Relaxed structures from a DFT study of an adlayer of CH on Ni/Si-terminated NiSi(111)

They can include metastable forms and reference structures, such as a clean host or a free molecule. Learned potentials proposed many of the starting structures, and made any amorphous part.

A slab (CHNi42Si48), relaxed in rev-vdW-DF2 with the first 51 atoms held:
92
Lattice="12.2077 0 0 -3.6401 9.4845 0 0 0 25" pbc="T T F"
Si 10.925 0.632 6
Si 5.643 3.794 6
Si 0.36 6.955 6
Ni 10.224 2.833 6.214
Ni 4.942 5.995 6.214
Ni -0.341 9.156 6.214
Si 5.426 0.475 6.349
Si 0.144 3.637 6.349
Si 7.069 6.798 6.349
Si 1.746 1.488 6.425
Si 8.671 4.65 6.425
Si 3.389 7.811 6.425
Ni 3.874 2.291 6.56
Ni -1.409 5.453 6.56
Ni 5.516 8.614 6.56
Si 8.455 1.331 6.774
Si 3.172 4.492 6.774
Si -2.11 7.654 6.774
Ni 6.365 2.25 7.511
Ni 1.083 5.412 7.511
Ni 8.008 8.573 7.511
Ni -0.119 1.743 7.78
Ni 6.806 4.905 7.78
Ni 1.523 8.066 7.78
Si 9.998 2.662 8.517
Si 4.716 5.824 8.517
Si -0.567 8.985 8.517
Ni 2.372 1.702 8.731
Ni 9.297 4.863 8.731
Ni 4.015 8.025 8.731
Si 6.102 0.357 8.942
Si 4.499 2.505 8.866
Si 0.82 3.518 8.942
Si -0.783 5.667 8.866
Si 7.745 6.68 8.942
Si 6.142 8.828 8.866
Ni 8.229 1.16 9.077
Ni 2.947 4.321 9.077
Ni -2.336 7.483 9.077
Si 0.603 0.2 9.291
Si 7.528 3.361 9.291
Si 2.246 6.522 9.291
Ni 10.721 1.119 10.028
Ni 5.438 4.28 10.028
Ni 0.156 7.441 10.028
Ni 4.236 0.612 10.296
Ni -1.046 3.773 10.296
Ni 5.879 6.934 10.296
Si 2.147 1.531 11.033
Si 9.072 4.692 11.033
Si 3.789 7.854 11.033
Ni 6.716 0.558 11.222
Ni 1.46 3.704 11.215
Ni 8.35 6.889 11.307
Si 8.854 1.319 11.418
Si 3.592 4.515 11.418
Si -0.061 5.521 11.447
Si -1.715 7.667 11.412
Si 5.166 2.369 11.502
Si 6.817 8.693 11.502
Ni 0.387 0.018 11.57
Ni 7.308 3.167 11.582
Ni 2.037 6.331 11.575
Si -0.318 2.229 11.788
Si 6.581 5.372 11.795
Si 1.33 8.555 11.803
Ni 9.763 3.11 12.521
Ni 4.483 6.321 12.554
Ni -0.81 9.467 12.569
Ni -1.96 5.687 12.724
Ni 3.288 2.658 12.864
Ni 4.933 8.931 12.899
Si 6.519 0.283 13.632
Si 1.256 3.503 13.622
Ni 5.704 2.538 13.741
Ni 0.409 5.715 13.717
Si 8.31 6.577 13.731
Ni 7.439 8.845 13.72
Si 0.975 0.287 13.896
Si 2.55 6.409 13.943
Si 9.492 1.246 14.035
Ni -0.549 1.934 13.988
Si 7.849 3.166 13.951
Ni 6.477 5.046 14.014
Si -1.122 7.503 13.961
Ni 1.078 8.216 14
Si 4.234 4.449 14.053
Si -1.126 4.117 14.228
Si 5.86 7.228 14.202
Si 4.15 0.938 14.268
C -2.886 7.975 14.71
H -2.991 7.952 15.805

A slab (CHNi42Si48), relaxed in rev-vdW-DF2 with the first 51 atoms held:
92
Lattice="12.2077 0 0 -3.6401 9.4845 0 0 0 25" pbc="T T F"
Si 10.925 0.632 6
Si 5.643 3.794 6
Si 0.36 6.955 6
Ni 10.224 2.833 6.214
Ni 4.942 5.995 6.214
Ni -0.341 9.156 6.214
Si 5.426 0.475 6.349
Si 0.144 3.637 6.349
Si 7.069 6.798 6.349
Si 1.746 1.488 6.425
Si 8.671 4.65 6.425
Si 3.389 7.811 6.425
Ni 3.874 2.291 6.56
Ni -1.409 5.453 6.56
Ni 5.516 8.614 6.56
Si 8.455 1.331 6.774
Si 3.172 4.492 6.774
Si -2.11 7.654 6.774
Ni 6.365 2.25 7.511
Ni 1.083 5.412 7.511
Ni 8.008 8.573 7.511
Ni -0.119 1.743 7.78
Ni 6.806 4.905 7.78
Ni 1.523 8.066 7.78
Si 9.998 2.662 8.517
Si 4.716 5.824 8.517
Si -0.567 8.985 8.517
Ni 2.372 1.702 8.731
Ni 9.297 4.863 8.731
Ni 4.015 8.025 8.731
Si 6.102 0.357 8.942
Si 4.499 2.505 8.866
Si 0.82 3.518 8.942
Si -0.783 5.667 8.866
Si 7.745 6.68 8.942
Si 6.142 8.828 8.866
Ni 8.229 1.16 9.077
Ni 2.947 4.321 9.077
Ni -2.336 7.483 9.077
Si 0.603 0.2 9.291
Si 7.528 3.361 9.291
Si 2.246 6.522 9.291
Ni 10.721 1.119 10.028
Ni 5.438 4.28 10.028
Ni 0.156 7.441 10.028
Ni 4.236 0.612 10.296
Ni -1.046 3.773 10.296
Ni 5.879 6.934 10.296
Si 2.147 1.531 11.033
Si 9.072 4.692 11.033
Si 3.789 7.854 11.033
Ni 6.724 0.571 11.244
Ni 1.435 3.701 11.237
Ni 8.348 6.874 11.236
Si 8.864 1.337 11.423
Si 3.579 4.468 11.425
Si -1.738 7.595 11.405
Si 5.173 2.361 11.52
Si -0.113 5.511 11.495
Si 6.826 8.691 11.497
Ni 0.398 0.002 11.588
Ni 7.297 3.157 11.588
Ni 2.044 6.306 11.578
Si 1.379 8.538 11.727
Si -0.354 2.227 11.785
Si 6.621 5.382 11.799
Ni -0.759 9.366 12.329
Ni 4.51 6.265 12.529
Ni 9.727 3.134 12.573
Ni 3.268 2.539 12.858
Ni -1.969 5.812 12.936
Ni 4.949 8.914 12.862
Si 1.245 3.368 13.626
Si 6.559 0.289 13.68
Ni 0.471 5.629 13.73
Si 8.226 6.585 13.677
Ni 7.456 8.839 13.722
Ni 5.597 2.381 13.848
Si 1.021 0.293 13.946
Ni 1.389 8.05 13.87
Ni -0.57 1.892 13.978
Si 7.756 3.079 13.966
Si 4.246 4.323 14.012
Ni 6.433 4.971 13.981
Si 2.629 6.134 13.973
Si -0.844 7.601 13.987
Si 9.474 1.201 14.052
Si 3.895 0.664 14.233
Si -1.105 4.081 14.249
Si 5.901 7.21 14.195
C -1.234 9.149 15.119
H -1.418 9.069 16.202

A slab (C4H4Ni42Si48), relaxed in rev-vdW-DF2 with the first 51 atoms held:
98
Lattice="12.2077 0 0 -3.6401 9.4845 0 0 0 25" pbc="T T F"
Si 10.925 0.632 6
Si 5.643 3.794 6
Si 0.36 6.955 6
Ni 10.224 2.833 6.214
Ni 4.942 5.995 6.214
Ni -0.341 9.156 6.214
Si 5.426 0.475 6.349
Si 0.144 3.637 6.349
Si 7.069 6.798 6.349
Si 1.746 1.488 6.425
Si 8.671 4.65 6.425
Si 3.389 7.811 6.425
Ni 3.874 2.291 6.56
Ni -1.409 5.453 6.56
Ni 5.516 8.614 6.56
Si 8.455 1.331 6.774
Si 3.172 4.492 6.774
Si -2.11 7.654 6.774
Ni 6.365 2.25 7.511
Ni 1.083 5.412 7.511
Ni 8.008 8.573 7.511
Ni -0.119 1.743 7.78
Ni 6.806 4.905 7.78
Ni 1.523 8.066 7.78
Si 9.998 2.662 8.517
Si 4.716 5.824 8.517
Si -0.567 8.985 8.517
Ni 2.372 1.702 8.731
Ni 9.297 4.863 8.731
Ni 4.015 8.025 8.731
Si 6.102 0.357 8.942
Si 4.499 2.505 8.866
Si 0.82 3.518 8.942
Si -0.783 5.667 8.866
Si 7.745 6.68 8.942
Si 6.142 8.828 8.866
Ni 8.229 1.16 9.077
Ni 2.947 4.321 9.077
Ni -2.336 7.483 9.077
Si 0.603 0.2 9.291
Si 7.528 3.361 9.291
Si 2.246 6.522 9.291
Ni 10.721 1.119 10.028
Ni 5.438 4.28 10.028
Ni 0.156 7.441 10.028
Ni 4.236 0.612 10.296
Ni -1.046 3.773 10.296
Ni 5.879 6.934 10.296
Si 2.147 1.531 11.033
Si 9.072 4.692 11.033
Si 3.789 7.854 11.033
Ni 6.718 0.548 11.284
Ni 8.356 6.884 11.28
Si 8.856 1.322 11.404
Si 5.251 2.369 11.438
Ni 1.412 3.697 11.414
Si 3.568 4.504 11.408
Si -1.716 7.662 11.396
Si -0.081 5.535 11.472
Si 6.87 8.695 11.468
Ni 0.4 0.067 11.617
Ni 7.338 3.183 11.583
Ni 2.035 6.342 11.593
Si -0.402 2.24 11.845
Si 6.586 5.387 11.802
Si 1.299 8.542 11.787
Ni -0.803 9.438 12.532
Ni 9.7 3.128 12.571
Ni 4.471 6.294 12.56
Ni 3.388 2.531 12.705
Ni -1.982 5.746 12.742
Ni 4.969 8.851 12.741
Si 6.609 0.259 13.697
Si 8.271 6.658 13.718
Ni 5.744 2.549 13.752
Si 1.468 3.494 13.839
Ni 0.423 5.706 13.775
Ni 7.366 8.88 13.753
Si 0.955 0.34 13.912
Si 7.863 3.452 13.934
Si 2.592 6.607 13.911
Si 9.342 1.147 14.004
Si 4.213 4.352 13.954
Ni 6.378 5.148 14.047
Si -1.142 7.54 13.976
Ni 1.066 8.277 14.024
Ni 11.399 2.004 14.075
Si 4.138 0.954 14.223
Si -1.233 4.178 14.223
Si 5.763 7.3 14.262
C 7.57 1.647 14.714
C -2.916 8.077 14.729
C 1.058 1.956 14.821
C 2.503 4.879 14.77
H 7.453 1.61 15.807
H -3.021 8.029 15.823
H 1.168 1.983 15.914
H 2.432 4.845 15.866

A slab (C4H4Ni42Si48), relaxed in rev-vdW-DF2 with the first 51 atoms held:
98
Lattice="12.2077 0 0 -3.6401 9.4845 0 0 0 25" pbc="T T F"
Si 10.925 0.632 6
Si 5.643 3.794 6
Si 0.36 6.955 6
Ni 10.224 2.833 6.214
Ni 4.942 5.995 6.214
Ni -0.341 9.156 6.214
Si 5.426 0.475 6.349
Si 0.144 3.637 6.349
Si 7.069 6.798 6.349
Si 1.746 1.488 6.425
Si 8.671 4.65 6.425
Si 3.389 7.811 6.425
Ni 3.874 2.291 6.56
Ni -1.409 5.453 6.56
Ni 5.516 8.614 6.56
Si 8.455 1.331 6.774
Si 3.172 4.492 6.774
Si -2.11 7.654 6.774
Ni 6.365 2.25 7.511
Ni 1.083 5.412 7.511
Ni 8.008 8.573 7.511
Ni -0.119 1.743 7.78
Ni 6.806 4.905 7.78
Ni 1.523 8.066 7.78
Si 9.998 2.662 8.517
Si 4.716 5.824 8.517
Si -0.567 8.985 8.517
Ni 2.372 1.702 8.731
Ni 9.297 4.863 8.731
Ni 4.015 8.025 8.731
Si 6.102 0.357 8.942
Si 4.499 2.505 8.866
Si 0.82 3.518 8.942
Si -0.783 5.667 8.866
Si 7.745 6.68 8.942
Si 6.142 8.828 8.866
Ni 8.229 1.16 9.077
Ni 2.947 4.321 9.077
Ni -2.336 7.483 9.077
Si 0.603 0.2 9.291
Si 7.528 3.361 9.291
Si 2.246 6.522 9.291
Ni 10.721 1.119 10.028
Ni 5.438 4.28 10.028
Ni 0.156 7.441 10.028
Ni 4.236 0.612 10.296
Ni -1.046 3.773 10.296
Ni 5.879 6.934 10.296
Si 2.147 1.531 11.033
Si 9.072 4.692 11.033
Si 3.789 7.854 11.033
Ni 6.719 0.523 11.291
Ni 8.347 6.894 11.275
Si 8.859 1.316 11.418
Si 5.232 2.375 11.431
Ni 1.411 3.709 11.41
Si 3.561 4.516 11.38
Si -1.728 7.635 11.386
Si -0.068 5.544 11.456
Si 6.844 8.701 11.48
Ni 0.395 0.048 11.608
Ni 7.332 3.166 11.6
Ni 2.046 6.383 11.626
Si -0.385 2.224 11.812
Si 6.621 5.375 11.786
Si 1.279 8.571 11.823
Ni 9.735 3.114 12.547
Ni 4.514 6.269 12.516
Ni -0.845 9.415 12.506
Ni 3.35 2.573 12.674
Ni -1.974 5.699 12.747
Ni 4.975 8.885 12.838
Si 6.503 0.36 13.692
Ni 0.483 5.672 13.74
Si 8.312 6.583 13.726
Ni 7.414 8.83 13.736
Ni 5.634 2.512 13.784
Si 0.983 0.318 13.916
Si 1.505 3.497 13.854
Si 4.203 4.365 13.947
Si 2.646 6.641 13.902
Ni -0.702 1.984 14.026
Si 7.799 3.113 13.978
Ni 6.44 5.007 14.015
Si -1.206 7.475 13.988
Ni 0.85 8.317 14.034
Si 9.43 1.22 14.061
Si 3.999 1 14.242
Si -1.153 4.147 14.184
Si 5.882 7.178 14.2
C -2.946 8.064 14.734
C 1.15 1.935 14.838
C 2.496 4.941 14.78
C 2.725 8.287 14.751
H -3.051 8.021 15.829
H 2.898 8.375 15.832
H 1.198 1.967 15.935
H 2.438 4.915 15.878

A slab (C6H6Ni42Si48), relaxed in rev-vdW-DF2 with the first 51 atoms held:
102
Lattice="12.2077 0 0 -3.6401 9.4845 0 0 0 25" pbc="T T F"
Si 10.925 0.632 6
Si 5.643 3.794 6
Si 0.36 6.955 6
Ni 10.224 2.833 6.214
Ni 4.942 5.995 6.214
Ni -0.341 9.156 6.214
Si 5.426 0.475 6.349
Si 0.144 3.637 6.349
Si 7.069 6.798 6.349
Si 1.746 1.488 6.425
Si 8.671 4.65 6.425
Si 3.389 7.811 6.425
Ni 3.874 2.291 6.56
Ni -1.409 5.453 6.56
Ni 5.516 8.614 6.56
Si 8.455 1.331 6.774
Si 3.172 4.492 6.774
Si -2.11 7.654 6.774
Ni 6.365 2.25 7.511
Ni 1.083 5.412 7.511
Ni 8.008 8.573 7.511
Ni -0.119 1.743 7.78
Ni 6.806 4.905 7.78
Ni 1.523 8.066 7.78
Si 9.998 2.662 8.517
Si 4.716 5.824 8.517
Si -0.567 8.985 8.517
Ni 2.372 1.702 8.731
Ni 9.297 4.863 8.731
Ni 4.015 8.025 8.731
Si 6.102 0.357 8.942
Si 4.499 2.505 8.866
Si 0.82 3.518 8.942
Si -0.783 5.667 8.866
Si 7.745 6.68 8.942
Si 6.142 8.828 8.866
Ni 8.229 1.16 9.077
Ni 2.947 4.321 9.077
Ni -2.336 7.483 9.077
Si 0.603 0.2 9.291
Si 7.528 3.361 9.291
Si 2.246 6.522 9.291
Ni 10.721 1.119 10.028
Ni 5.438 4.28 10.028
Ni 0.156 7.441 10.028
Ni 4.236 0.612 10.296
Ni -1.046 3.773 10.296
Ni 5.879 6.934 10.296
Si 2.147 1.531 11.033
Si 9.072 4.692 11.033
Si 3.789 7.854 11.033
Ni 6.694 0.534 11.39
Si 8.841 1.321 11.383
Si 5.241 2.382 11.433
Ni 1.412 3.695 11.389
Si 3.559 4.483 11.383
Si -0.042 5.543 11.433
Ni 8.337 6.857 11.389
Si -1.724 7.644 11.383
Si 6.884 8.705 11.433
Ni 0.41 0.045 11.625
Ni 7.335 3.206 11.625
Ni 2.052 6.368 11.625
Si -0.374 2.224 11.819
Si 6.551 5.385 11.819
Si 1.268 8.547 11.82
Ni 9.728 3.095 12.517
Ni 4.445 6.257 12.517
Ni -0.837 9.418 12.517
Ni 3.367 2.54 12.703
Ni -1.916 5.701 12.703
Ni 5.009 8.863 12.703
Si 6.745 0.308 13.831
Ni 5.751 2.467 13.758
Si 1.461 3.47 13.83
Ni 0.468 5.629 13.758
Si 8.387 6.632 13.831
Ni 7.393 8.791 13.758
Si 0.977 0.323 13.926
Si 7.902 3.485 13.926
Si 2.619 6.646 13.926
Si 9.375 1.143 13.984
Ni 11.418 1.955 14.044
Si 4.092 4.304 13.984
Ni 6.135 5.116 14.043
Si -1.192 7.466 13.984
Ni 0.85 8.277 14.044
Si 4.116 0.949 14.163
Si -1.168 4.111 14.164
Si 5.757 7.272 14.164
C 7.665 1.786 14.776
C 1.057 1.943 14.833
C 2.382 4.946 14.776
C 7.982 5.104 14.834
C -2.901 8.109 14.776
C 2.698 8.266 14.834
H 7.597 1.742 15.873
H 1.133 1.981 15.929
H 2.314 4.902 15.872
H 8.057 5.142 15.929
H -2.97 8.065 15.873
H 2.776 8.303 15.929

A slab (C6H6Ni42Si48), relaxed in rev-vdW-DF2 with the first 51 atoms held:
102
Lattice="12.2077 0 0 -3.6401 9.4845 0 0 0 25" pbc="T T F"
Si 10.925 0.632 6
Si 5.643 3.794 6
Si 0.36 6.955 6
Ni 10.224 2.833 6.214
Ni 4.942 5.995 6.214
Ni -0.341 9.156 6.214
Si 5.426 0.475 6.349
Si 0.144 3.637 6.349
Si 7.069 6.798 6.349
Si 1.746 1.488 6.425
Si 8.671 4.65 6.425
Si 3.389 7.811 6.425
Ni 3.874 2.291 6.56
Ni -1.409 5.453 6.56
Ni 5.516 8.614 6.56
Si 8.455 1.331 6.774
Si 3.172 4.492 6.774
Si -2.11 7.654 6.774
Ni 6.365 2.25 7.511
Ni 1.083 5.412 7.511
Ni 8.008 8.573 7.511
Ni -0.119 1.743 7.78
Ni 6.806 4.905 7.78
Ni 1.523 8.066 7.78
Si 9.998 2.662 8.517
Si 4.716 5.824 8.517
Si -0.567 8.985 8.517
Ni 2.372 1.702 8.731
Ni 9.297 4.863 8.731
Ni 4.015 8.025 8.731
Si 6.102 0.357 8.942
Si 4.499 2.505 8.866
Si 0.82 3.518 8.942
Si -0.783 5.667 8.866
Si 7.745 6.68 8.942
Si 6.142 8.828 8.866
Ni 8.229 1.16 9.077
Ni 2.947 4.321 9.077
Ni -2.336 7.483 9.077
Si 0.603 0.2 9.291
Si 7.528 3.361 9.291
Si 2.246 6.522 9.291
Ni 10.721 1.119 10.028
Ni 5.438 4.28 10.028
Ni 0.156 7.441 10.028
Ni 4.236 0.612 10.296
Ni -1.046 3.773 10.296
Ni 5.879 6.934 10.296
Si 2.147 1.531 11.033
Si 9.072 4.692 11.033
Si 3.789 7.854 11.033
Ni 6.697 0.526 11.421
Si 8.839 1.312 11.402
Si 5.237 2.376 11.434
Ni 1.399 3.696 11.421
Si 3.556 4.484 11.395
Si -0.038 5.541 11.432
Ni 8.334 6.873 11.351
Si -1.721 7.676 11.364
Si 6.895 8.71 11.421
Ni 0.413 0.054 11.619
Ni 7.327 3.207 11.631
Ni 2.043 6.365 11.621
Si 6.576 5.388 11.807
Si 1.257 8.542 11.831
Si -0.386 2.231 11.857
Ni 9.725 3.097 12.503
Ni 4.444 6.253 12.522
Ni -0.843 9.427 12.531
Ni -1.936 5.745 12.6
Ni 3.358 2.54 12.704
Ni 5.039 8.823 12.709
Ni 7.397 8.802 13.725
Si 6.757 0.286 13.835
Ni 5.734 2.491 13.756
Si 1.43 3.444 13.838
Ni 0.348 5.614 13.778
Si 0.923 0.304 13.909
Si 8.4 6.499 13.887
Si 2.547 6.603 13.912
Si 9.479 1.148 13.977
Si 7.901 3.402 13.961
Si 4.113 4.319 13.989
Ni 6.235 5.016 13.997
Si -1.205 7.452 13.969
Ni -0.785 2.236 14.129
Si 5.85 7.189 14.128
Ni 0.836 8.291 14.063
Si 4.125 0.963 14.172
Si 10.489 4.337 14.377
C 7.752 1.681 14.782
C 1.039 1.909 14.84
C 2.36 4.898 14.779
C -2.921 8.048 14.758
C 2.7 8.226 14.806
C 8.674 4.869 14.984
H 7.678 1.638 15.878
H 1.188 1.924 15.929
H 2.296 4.873 15.877
H -2.989 8.044 15.856
H 2.819 8.252 15.898
H 8.364 4.93 16.04

A slab (C6H6Ni42Si48), relaxed in rev-vdW-DF2 with the first 51 atoms held:
102
Lattice="12.2077 0 0 -3.6401 9.4845 0 0 0 25" pbc="T T F"
Si 10.925 0.632 6
Si 5.643 3.794 6
Si 0.36 6.955 6
Ni 10.224 2.833 6.214
Ni 4.942 5.995 6.214
Ni -0.341 9.156 6.214
Si 5.426 0.475 6.349
Si 0.144 3.637 6.349
Si 7.069 6.798 6.349
Si 1.746 1.488 6.425
Si 8.671 4.65 6.425
Si 3.389 7.811 6.425
Ni 3.874 2.291 6.56
Ni -1.409 5.453 6.56
Ni 5.516 8.614 6.56
Si 8.455 1.331 6.774
Si 3.172 4.492 6.774
Si -2.11 7.654 6.774
Ni 6.365 2.25 7.511
Ni 1.083 5.412 7.511
Ni 8.008 8.573 7.511
Ni -0.119 1.743 7.78
Ni 6.806 4.905 7.78
Ni 1.523 8.066 7.78
Si 9.998 2.662 8.517
Si 4.716 5.824 8.517
Si -0.567 8.985 8.517
Ni 2.372 1.702 8.731
Ni 9.297 4.863 8.731
Ni 4.015 8.025 8.731
Si 6.102 0.357 8.942
Si 4.499 2.505 8.866
Si 0.82 3.518 8.942
Si -0.783 5.667 8.866
Si 7.745 6.68 8.942
Si 6.142 8.828 8.866
Ni 8.229 1.16 9.077
Ni 2.947 4.321 9.077
Ni -2.336 7.483 9.077
Si 0.603 0.2 9.291
Si 7.528 3.361 9.291
Si 2.246 6.522 9.291
Ni 10.721 1.119 10.028
Ni 5.438 4.28 10.028
Ni 0.156 7.441 10.028
Ni 4.236 0.612 10.296
Ni -1.046 3.773 10.296
Ni 5.879 6.934 10.296
Si 2.147 1.531 11.033
Si 9.072 4.692 11.033
Si 3.789 7.854 11.033
Ni 6.723 0.568 11.201
Si 8.856 1.353 11.402
Si 5.265 2.363 11.45
Ni 1.411 3.694 11.396
Si 3.552 4.472 11.399
Ni 8.341 6.896 11.408
Si -1.706 7.636 11.403
Si 6.86 8.719 11.429
Si -0.063 5.533 11.479
Ni 7.339 3.172 11.575
Ni 2.058 6.361 11.647
Ni 0.404 0.038 11.666
Si 1.378 8.555 11.7
Si -0.407 2.235 11.849
Si 6.601 5.376 11.84
Ni 4.479 6.231 12.515
Ni -0.768 9.396 12.473
Ni 9.693 3.138 12.617
Ni 4.929 8.907 12.608
Ni 3.388 2.472 12.703
Ni -1.954 5.727 12.771
Ni 7.252 8.912 13.691
Ni 5.698 2.595 13.762
Si 1.434 3.471 13.773
Ni 0.53 5.657 13.791
Ni 1.178 8.177 13.839
Si 7.795 3.382 13.938
Si 4.182 4.308 13.925
Si 8.594 6.945 13.861
Si 0.944 0.238 13.961
Si 4.391 0.812 14.014
Si 9.353 1.147 13.99
Si -0.892 7.485 13.987
Ni 11.439 1.997 14.086
Ni 6.296 5.105 14.093
Si 2.743 6.578 14.128
Si 3.262 9.332 14.187
Si -1.186 4.183 14.266
Si 5.374 7.419 14.286
C 1.161 1.911 14.731
C 7.592 1.567 14.782
C 2.478 4.804 14.772
C 7.051 6.881 14.863
C -2.403 8.093 14.882
C 3.811 7.767 15.26
H 1.376 1.949 15.81
H 7.554 1.706 15.875
H 2.407 4.669 15.861
H 7.233 6.959 15.946
H -2.54 8.026 15.97
H 3.628 7.722 16.345

A slab (C8H8Ni42Si48), relaxed in rev-vdW-DF2 with the first 51 atoms held:
106
Lattice="12.2077 0 0 -3.6401 9.4845 0 0 0 25" pbc="T T F"
Si 10.925 0.632 6
Si 5.643 3.794 6
Si 0.36 6.955 6
Ni 10.224 2.833 6.214
Ni 4.942 5.995 6.214
Ni -0.341 9.156 6.214
Si 5.426 0.475 6.349
Si 0.144 3.637 6.349
Si 7.069 6.798 6.349
Si 1.746 1.488 6.425
Si 8.671 4.65 6.425
Si 3.389 7.811 6.425
Ni 3.874 2.291 6.56
Ni -1.409 5.453 6.56
Ni 5.516 8.614 6.56
Si 8.455 1.331 6.774
Si 3.172 4.492 6.774
Si -2.11 7.654 6.774
Ni 6.365 2.25 7.511
Ni 1.083 5.412 7.511
Ni 8.008 8.573 7.511
Ni -0.119 1.743 7.78
Ni 6.806 4.905 7.78
Ni 1.523 8.066 7.78
Si 9.998 2.662 8.517
Si 4.716 5.824 8.517
Si -0.567 8.985 8.517
Ni 2.372 1.702 8.731
Ni 9.297 4.863 8.731
Ni 4.015 8.025 8.731
Si 6.102 0.357 8.942
Si 4.499 2.505 8.866
Si 0.82 3.518 8.942
Si -0.783 5.667 8.866
Si 7.745 6.68 8.942
Si 6.142 8.828 8.866
Ni 8.229 1.16 9.077
Ni 2.947 4.321 9.077
Ni -2.336 7.483 9.077
Si 0.603 0.2 9.291
Si 7.528 3.361 9.291
Si 2.246 6.522 9.291
Ni 10.721 1.119 10.028
Ni 5.438 4.28 10.028
Ni 0.156 7.441 10.028
Ni 4.236 0.612 10.296
Ni -1.046 3.773 10.296
Ni 5.879 6.934 10.296
Si 2.147 1.531 11.033
Si 9.072 4.692 11.033
Si 3.789 7.854 11.033
Ni 6.679 0.563 11.339
Si 8.835 1.386 11.338
Si 5.248 2.395 11.411
Ni 1.4 3.698 11.407
Si 3.568 4.457 11.404
Si -0.019 5.527 11.403
Si -1.718 7.714 11.446
Si 6.883 8.703 11.421
Ni 7.33 3.228 11.633
Ni 2.053 6.34 11.609
Ni 8.308 6.863 11.634
Ni 0.408 0.05 11.698
Si -0.363 2.226 11.838
Si 1.298 8.534 11.798
Si 6.527 5.393 11.925
Ni 9.77 3.111 12.473
Ni 4.413 6.25 12.465
Ni 4.951 8.971 12.546
Ni 3.378 2.534 12.63
Ni -1.853 5.712 12.602
Ni -0.75 9.45 12.608
Ni 5.899 2.569 13.703
Ni 0.441 5.527 13.735
Ni 7.21 8.855 13.703
Si 6.804 0.255 13.845
Si 1.519 3.276 13.849
Si 9.427 1.186 13.9
Si 7.928 3.525 13.936
Si 2.586 6.468 13.911
Si -0.892 7.431 13.939
Si 0.865 0.131 14.022
Ni -0.774 2.123 14.095
Ni 5.99 5.196 14.145
Si 8.377 6.635 14.134
Ni 1.202 8.383 14.075
Si 5.047 7.515 14.236
Si 4.131 1.113 14.304
Si 4.034 3.979 14.333
Si -1.537 4.255 14.344
C 7.757 1.72 14.735
C 2.264 4.814 14.817
C -2.509 7.886 14.847
C 1.012 1.79 14.87
C 8.9 4.853 14.919
C 6.702 7.069 14.953
C 3.271 7.995 14.957
C 4.605 2.535 15.375
H 7.668 1.735 15.832
H 2.104 4.855 15.905
H 1.112 1.86 15.963
H 8.642 4.908 15.996
H 6.822 7.157 16.047
H -2.482 7.897 15.951
H 3.038 8.04 16.034
H 5.088 2.549 16.359

A slab (C8H8Ni42Si48), relaxed in rev-vdW-DF2 with the first 51 atoms held:
106
Lattice="12.2077 0 0 -3.6401 9.4845 0 0 0 25" pbc="T T F"
Si 10.925 0.632 6
Si 5.643 3.794 6
Si 0.36 6.955 6
Ni 10.224 2.833 6.214
Ni 4.942 5.995 6.214
Ni -0.341 9.156 6.214
Si 5.426 0.475 6.349
Si 0.144 3.637 6.349
Si 7.069 6.798 6.349
Si 1.746 1.488 6.425
Si 8.671 4.65 6.425
Si 3.389 7.811 6.425
Ni 3.874 2.291 6.56
Ni -1.409 5.453 6.56
Ni 5.516 8.614 6.56
Si 8.455 1.331 6.774
Si 3.172 4.492 6.774
Si -2.11 7.654 6.774
Ni 6.365 2.25 7.511
Ni 1.083 5.412 7.511
Ni 8.008 8.573 7.511
Ni -0.119 1.743 7.78
Ni 6.806 4.905 7.78
Ni 1.523 8.066 7.78
Si 9.998 2.662 8.517
Si 4.716 5.824 8.517
Si -0.567 8.985 8.517
Ni 2.372 1.702 8.731
Ni 9.297 4.863 8.731
Ni 4.015 8.025 8.731
Si 6.102 0.357 8.942
Si 4.499 2.505 8.866
Si 0.82 3.518 8.942
Si -0.783 5.667 8.866
Si 7.745 6.68 8.942
Si 6.142 8.828 8.866
Ni 8.229 1.16 9.077
Ni 2.947 4.321 9.077
Ni -2.336 7.483 9.077
Si 0.603 0.2 9.291
Si 7.528 3.361 9.291
Si 2.246 6.522 9.291
Ni 10.721 1.119 10.028
Ni 5.438 4.28 10.028
Ni 0.156 7.441 10.028
Ni 4.236 0.612 10.296
Ni -1.046 3.773 10.296
Ni 5.879 6.934 10.296
Si 2.147 1.531 11.033
Si 9.072 4.692 11.033
Si 3.789 7.854 11.033
Ni 8.317 6.87 11.334
Si 8.869 1.354 11.41
Si 5.261 2.379 11.4
Si 3.591 4.444 11.439
Si -0.043 5.561 11.425
Si -1.714 7.662 11.401
Si 6.92 8.714 11.407
Ni 6.693 0.522 11.474
Ni 1.397 3.71 11.47
Ni 0.439 0.044 11.648
Ni 2.09 6.335 11.621
Ni 7.346 3.196 11.669
Si -0.382 2.22 11.842
Si 6.56 5.385 11.815
Si 1.247 8.498 11.821
Ni 4.49 6.272 12.434
Ni 3.409 2.487 12.639
Ni 9.754 3.145 12.578
Ni -1.974 5.74 12.585
Ni -0.839 9.387 12.623
Ni 5.071 8.857 12.665
Ni 0.756 5.54 13.611
Ni 5.904 2.31 13.697
Si 8.418 6.553 13.825
Ni 7.388 8.735 13.765
Si 6.853 0.193 13.867
Si 1.627 3.376 13.889
Si 0.918 0.33 13.972
Si 9.496 1.143 13.95
Si 7.926 3.439 13.972
Ni 6.068 4.999 13.997
Si 2.818 6.524 13.964
Ni 0.887 8.191 14.043
Ni -0.757 2.191 14.117
Si 5.749 7.177 14.107
Si -1.281 7.31 14.118
Si 4.07 0.928 14.283
Si -1.187 4.425 14.286
Si 4.168 3.818 14.462
C 7.787 1.685 14.773
C -3.002 8.109 14.794
C 1.022 1.933 14.908
C 2.529 4.836 14.863
C 7.903 5.067 14.854
C 2.724 8.167 14.855
C -0.543 5.936 15.177
C 4.572 2.268 15.415
H 7.699 1.651 15.869
H 2.274 4.895 15.933
H 7.899 5.149 15.949
H 9.096 8.06 15.889
H 1.149 1.949 15.999
H 2.752 8.234 15.952
H -0.121 6.017 16.187
H 5.086 2.192 16.381
